Relaxed point defects in ZrHfMg2As4 (I-4m2)

Each is one defect in a periodic cell, named by the atoms that it adds and removes. Nearby atoms may have rearranged, and its site needn't be the most stable one. Unless it was free, the lattice is the bulk crystal's, which may come from another functional.

One interstitial H atom (As4HHfMg2Zr), relaxed in r2SCAN with the lattice free:
9
Lattice="-5.477 0.0277 -0.0582 0.0275 -5.4777 -0.0281 -2.6657 -2.6964 5.5443" pbc="T T T"
As -2.746 -5.385 -0.018
Mg -2.851 -2.664 -0.002
Zr -5.494 0 -0.01
As -0.201 -2.803 0.216
Mg -2.793 -5.444 2.665
As -5.511 -5.383 2.766
As -2.702 -2.687 2.828
Hf -5.386 -2.624 2.878
H -7.396 -4.492 4.779
